Relaxed structures: P63/mmc Ti(0001) on Fm-3m Ni(111)

3 cells of Ti(0001) on 4 of Ni(111), with [01-10] along [10-1]; the film is strained by −3.3% and −3.3% in the plane and +2.1% along its normal. The learned potential PET-MAD placed the film on the substrate, for up to three pairs of terminations. DFT then relaxed up to 6 Å on each side of the interface, with the rest of the substrate held and the rest of the film rigid, and the same atoms of each slab alone.

The interface (Ni24Ti15), relaxed in r2SCAN+rVV10:
39
Lattice="4.9059 0 0 -2.4529 4.2486 0 0 0 34.56" pbc="T T F"
Ni 1.226 0.708 6.577
Ni 3.679 0.708 6.577
Ni 0 2.832 6.577
Ni 2.453 2.832 6.577
Ni 0 1.416 8.579
Ni 2.453 1.416 8.579
Ni -1.227 3.541 8.579
Ni 1.226 3.541 8.579
Ni 0 0 10.582
Ni 2.453 0 10.582
Ni -1.227 2.124 10.582
Ni 1.226 2.124 10.582
Ni 1.228 0.706 12.582
Ni 3.68 0.715 12.582
Ni -0.002 2.834 12.581
Ni 2.446 2.835 12.583
Ni 0.022 1.417 14.571
Ni 2.45 1.421 14.583
Ni -1.243 3.524 14.571
Ni 1.212 3.567 14.573
Ni 2.356 0.015 16.598
Ni 3.712 2.057 16.596
Ni 1.266 2.208 16.598
Ni 4.896 0.006 16.654
Ti 0.795 1.395 18.705
Ti 3.243 2.853 18.707
Ti 0.83 4.246 18.706
Ti 1.623 0.001 21.002
Ti 4.08 1.416 21.002
Ti 1.625 2.836 21.003
Ti 3.263 0.004 23.413
Ti 0.81 1.421 23.413
Ti 3.263 2.837 23.413
Ti 4.079 1.415 25.809
Ti 1.627 2.831 25.809
Ti -0.827 4.247 25.809
Ti 0.809 1.414 28.029
Ti 3.262 2.83 28.029
Ti 0.809 4.246 28.029

The strained slab of P63/mmc Ti(0001) alone (Ti15), relaxed in r2SCAN+rVV10:
15
Lattice="4.9059 0 0 -2.4529 4.2486 0 0 0 22.4" pbc="T T F"
Ti 0.81 1.414 6.565
Ti 3.261 2.831 6.564
Ti 0.809 4.245 6.559
Ti 1.63 0 8.774
Ti 4.08 1.415 8.773
Ti 1.627 2.834 8.777
Ti 3.265 0.002 11.199
Ti 0.812 1.418 11.199
Ti 3.266 2.834 11.199
Ti 4.082 1.413 13.595
Ti 1.629 2.829 13.595
Ti -0.824 4.245 13.595
Ti 0.811 1.412 15.815
Ti 3.264 2.828 15.815
Ti 0.811 4.244 15.815
